Computed properties of Ba2Sc2P2O (I4/mmm)

The starting structure is a guess, made by putting other elements into another crystal's structure, and relaxing or resizing it with learned potentials.

Method
r2SCAN: meta-GGA DFT (VASP), gave the structure
PBEsol: plane-wave DFT (VASP), relaxed for itself
SevenNet-0: machine-learned potential, relaxed for itself

Computing times, on virtual CPUs of a shared Intel Xeon server
Method | k-points | One run
r2SCAN (VASP) | 9×9×9 | 5.7 min on 2 CPUs
PBEsol (VASP) | 9×9×9 | 4.5 min on 1 CPU
rMS-RPBEl (VASP) | 9×9×9 | 5.8 min on 2 CPUs
LAK (VASP) | 9×9×9 | 8.4 min on 2 CPUs
SevenNet-0 | n/a | under 1 s on 1 CPU
One run is the wall time to compute the 7-atom cell from scratch, at fixed geometry with those k-points, plus any analysis of its bands, orbitals and charges, which differs between methods.

The formation energy's elemental references include orthorhombic P. The density of states is a broadened average over interpolated bands, and can be 20% or more from the value at the Fermi level itself. The k-mesh alone can make changes of about 3% in the density of states, so its trend here is hardly resolved.

Structure
data_Ba2Sc2P2O
_symmetry_space_group_name_H-M 'I4/mmm'
_symmetry_Int_Tables_number 139
_cell_length_a 4.241
_cell_length_b 4.241
_cell_length_c 21.651
_cell_angle_alpha 90
_cell_angle_beta 90
_cell_angle_gamma 90
loop_
_atom_site_label
_atom_site_fract_x
_atom_site_fract_y
_atom_site_fract_z
O1 0 0 0
P1 0 0 0.4169
Sc1 0 0.5 0
Ba1 0 0 0.1489

Properties
Property | r2SCAN | PBEsol | SevenNet-0
Formation energy (eV/atom) | −1.907 | −1.753 | −1.790
Volume per atom (Å³) | 27.81 | 26.30 | 28.14
Bulk modulus (GPa) | n/a | 31 | n/a
Density of states at E_F (states/eV per atom) | 0.56 | 0.67 | n/a
Shear modulus (GPa) | n/a | 21 | n/a
Highest phonon at Γ (cm⁻¹) | n/a | 516 | 318

It has no band gap in r2SCAN, and the states at the Fermi level are mainly Sc d.

Stability
At 0 K, PBEsol finds no imaginary vibration at the zone centre, though SevenNet-0 finds almost no stiffness against one strain.